Relaxed structures: In0.125Al0.875As0.875P0.125/AlAs on GaAs(001)

Each layer is strained to the substrate's lattice, and an alloy is one quasirandom cell.

A superlattice of the two layers (Al45As46In3P2), relaxed in r2SCAN:
96
Lattice="7.9917 0 0 0 7.9917 0 0 0 34.218" pbc="T T T"
In 0.01 0.002 0.725
Al 3.984 0.002 0.735
Al 0.004 3.992 0.72
Al 3.989 3.993 0.729
As 5.996 3.986 2.141
As 5.899 0.008 2.229
As 1.993 3.994 2.163
As 2.091 0 2.27
Al 2.007 2.025 3.633
Al 5.98 2.015 3.607
Al 2.005 5.964 3.632
Al 5.984 5.975 3.574
As 7.977 2.008 5.034
As 4.024 5.97 5.018
As 7.96 5.982 5.016
As 4.006 2.018 5.051
Al 4.018 7.975 6.421
Al 7.963 7.985 6.435
Al 4.055 4.008 6.461
Al 7.922 4 6.472
As 2.009 4.083 7.773
As 2.002 7.902 7.795
As 5.982 0.01 7.892
P 5.97 3.985 7.87
Al 5.975 5.938 9.244
In 2.056 2.01 9.32
Al 5.934 2.053 9.287
Al 2.02 5.977 9.28
As 7.985 5.887 10.632
As 7.883 2.1 10.728
As 4.009 5.988 10.723
P 4.109 2.006 10.809
Al 4.031 0.028 12.138
Al 4.021 3.971 12.149
Al 7.978 4.016 12.191
In 7.966 7.965 12.184
As 2.113 0.007 13.647
As 2.014 3.993 13.574
As 5.987 4.013 13.618
As 5.882 7.983 13.711
Al 2.018 2.016 15.034
Al 2.03 5.98 15.025
Al 5.98 2.022 15.055
Al 5.968 5.976 15.078
As 0.009 2.002 16.443
As 0.016 5.994 16.438
As 3.993 2.02 16.485
As 3.984 5.976 16.499
Al 0.007 0 17.864
Al 3.993 0.005 17.883
Al 0.008 3.999 17.869
Al 3.991 3.994 17.92
As 1.995 0.003 19.3
As 6.001 0.001 19.289
As 1.986 3.996 19.315
As 6.009 3.997 19.302
Al 1.994 1.996 20.725
Al 6.001 1.996 20.715
Al 1.995 5.998 20.722
Al 6 5.998 20.716
As 4 1.998 22.133
As 7.991 1.997 22.142
As 0 5.996 22.14
As 3.999 5.995 22.133
Al 0 0 23.556
Al 3.998 0.001 23.553
Al 0 3.997 23.557
Al 3.998 3.996 23.554
As 1.997 0 24.969
As 5.996 0 24.97
As 1.998 3.996 24.974
As 5.995 3.996 24.976
Al 1.995 1.995 26.39
Al 5.998 1.995 26.39
Al 1.995 5.997 26.39
Al 5.997 5.997 26.39
As 0 1.995 27.817
As 3.996 1.987 27.799
As 0 5.996 27.815
As 3.997 6.004 27.799
Al 3.996 -0.001 29.233
Al 3.997 3.996 29.193
Al 7.99 3.996 29.233
Al 7.99 7.991 29.242
As 2.02 3.997 30.621
As 5.971 3.996 30.629
As 2.002 7.99 30.659
As 5.989 7.991 30.664
Al 2.019 2.014 32.055
Al 5.971 2.013 32.064
Al 2.019 5.977 32.06
Al 5.971 5.978 32.067
As 0.004 2.095 33.42
As 0.002 5.895 33.426
As 3.989 1.996 33.519
As 3.991 5.995 33.524
